Relaxed structures: I41/amd Sn(100) on Pm-3m ZrRu(110)

5 cells of Sn(100) on 6 of ZrRu(110), with [010] along [1-11]; the film is strained by +0.1% and −3.4% in the plane and +1.6% along its normal. The learned potential PET-MAD placed the film on the substrate, for up to three pairs of terminations. DFT then relaxed up to 6 Å on each side of the interface, with the rest of the substrate held and the rest of the film rigid, and the same atoms of each slab alone.

The interface (Ru30Sn40Zr30), relaxed in r2SCAN+rVV10:
100
Lattice="3.2541 4.602 0 -13.0164 9.204 0 0 0 34.56" pbc="T T F"
Zr -6.502 4.602 6.919
Zr -3.248 4.602 6.919
Zr 0.007 4.602 6.919
Zr -13.01 9.204 6.919
Zr -9.756 9.204 6.919
Zr -6.502 9.204 6.919
Ru -1.62 2.298 7.167
Ru -8.128 6.9 7.167
Ru -4.874 6.9 7.167
Ru -1.62 6.9 7.167
Ru -11.382 11.502 7.167
Ru -8.128 11.502 7.167
Zr -3.248 2.301 9.235
Zr 0.006 2.301 9.235
Zr -9.757 6.904 9.235
Zr -6.502 6.904 9.235
Zr -3.248 6.904 9.235
Zr -9.757 11.505 9.235
Ru -4.882 4.6 9.254
Ru -1.628 4.6 9.254
Ru 1.627 4.6 9.254
Ru -11.39 9.202 9.254
Ru -8.136 9.202 9.254
Ru -4.882 9.202 9.254
Zr 0 0 11.574
Ru -1.627 2.301 11.574
Ru 1.627 2.301 11.574
Zr -6.508 4.602 11.574
Zr -3.254 4.602 11.574
Zr 0 4.602 11.574
Ru -8.135 6.903 11.574
Ru -4.881 6.903 11.574
Ru -1.627 6.903 11.574
Zr -9.762 9.204 11.574
Zr -6.508 9.204 11.574
Ru -8.135 11.505 11.574
Ru -4.877 4.591 13.841
Zr -6.518 6.91 13.849
Zr -3.236 6.9 13.837
Zr -3.247 2.309 13.859
Zr 0.01 2.28 13.88
Ru -1.626 4.599 13.861
Ru 1.631 4.602 13.892
Zr -9.756 6.898 13.883
Ru -11.391 9.211 13.9
Ru -8.127 9.207 13.88
Ru -4.869 9.211 13.855
Zr -9.764 11.52 13.88
Ru -4.861 6.881 15.924
Ru -1.625 2.318 16.08
Ru 1.619 2.319 16.119
Ru -8.065 6.894 16.1
Ru -1.658 6.897 16.074
Ru -8.126 11.509 16.067
Zr -6.473 4.579 16.195
Zr -3.291 4.587 16.191
Zr -0.045 4.657 16.15
Zr -9.718 9.163 16.199
Zr -6.41 9.204 16.238
Zr -0.01 0.009 16.339
Sn 0.297 3.006 18.542
Sn -4.915 7.011 18.532
Sn -9.954 10.99 18.485
Sn -6.906 11.653 18.483
Sn 0.982 6.124 18.642
Sn -4.831 3.64 18.695
Sn -2.048 5.299 18.743
Sn -7.601 5.484 18.792
Sn -7.723 8.627 18.802
Sn -12.429 9.132 19.278
Sn -2.677 2.009 21.624
Sn 0.501 3.1 21.606
Sn -4.654 6.86 21.57
Sn -9.949 10.465 21.639
Sn -7.293 12.019 21.581
Sn -5.258 3.861 21.651
Sn -2.018 5.004 21.677
Sn -7.357 8.611 21.709
Sn -4.703 10.18 21.7
Sn 2.97 4.752 21.904
Sn -2.384 1.737 24.684
Sn 0.271 3.309 24.68
Sn -4.987 3.578 24.684
Sn -2.332 5.15 24.68
Sn -7.59 5.419 24.684
Sn -4.936 6.991 24.68
Sn -10.194 7.259 24.684
Sn -7.539 8.831 24.68
Sn -12.797 9.1 24.684
Sn -10.142 10.672 24.68
Sn 0.523 3.132 27.649
Sn -2.08 4.973 27.649
Sn -4.683 6.814 27.649
Sn -7.286 8.655 27.649
Sn -9.89 10.496 27.649
Sn -0.027 0.07 27.656
Sn -2.63 1.911 27.656
Sn -5.234 3.752 27.656
Sn -7.837 5.592 27.656
Sn -10.44 7.433 27.656

The strained slab of I41/amd Sn(100) alone (Sn40), relaxed in r2SCAN+rVV10:
40
Lattice="3.2541 4.602 0 -13.0164 9.204 0 0 0 22.4" pbc="T T F"
Sn -2.477 1.829 6.777
Sn 0.44 3.217 6.774
Sn -5.08 3.669 6.777
Sn -2.164 5.058 6.773
Sn -7.683 5.51 6.778
Sn -4.767 6.898 6.773
Sn -10.286 7.351 6.777
Sn -7.37 8.739 6.773
Sn -12.889 9.192 6.778
Sn -9.973 10.581 6.773
Sn -2.514 1.852 9.705
Sn 0.475 3.191 9.703
Sn -5.118 3.693 9.706
Sn -2.129 5.031 9.702
Sn -7.721 5.534 9.706
Sn -4.732 6.872 9.702
Sn -10.324 7.375 9.706
Sn -7.335 8.713 9.702
Sn -12.928 9.216 9.706
Sn -9.938 10.554 9.702
Sn -2.348 1.731 12.69
Sn 0.307 3.303 12.686
Sn -4.951 3.572 12.69
Sn -2.296 5.144 12.686
Sn -7.554 5.413 12.69
Sn -4.9 6.985 12.686
Sn -10.158 7.254 12.69
Sn -7.503 8.826 12.686
Sn -12.761 9.095 12.69
Sn -10.106 10.667 12.686
Sn 0.009 0.064 15.662
Sn -2.595 1.905 15.662
Sn 0.559 3.127 15.656
Sn -5.198 3.746 15.662
Sn -2.044 4.968 15.656
Sn -7.801 5.587 15.662
Sn -4.647 6.808 15.656
Sn -10.404 7.428 15.662
Sn -7.25 8.649 15.656
Sn -9.854 10.49 15.656
